Relaxed structures: bilayer VAgP2Se6

The layers stand free in vacuum.

One layer alone (1 Ag, 2 P, 6 Se and 1 V atoms), relaxed in r2SCAN+rVV10:
10
Lattice="6.3165 0 0 -3.1582 5.5204 0 0 0 25.92" pbc="T T F"
Se 2.826 1.891 14.571
Se 3.051 5.281 14.625
Se 0.068 3.73 14.675
P -1.176 5.457 15.229
Ag 4.987 1.898 16.328
V 2.127 3.559 16.33
P -1.142 5.507 17.434
Se 1.122 1.885 18.04
Se 0.973 5.277 17.983
Se 3.916 3.79 18.089
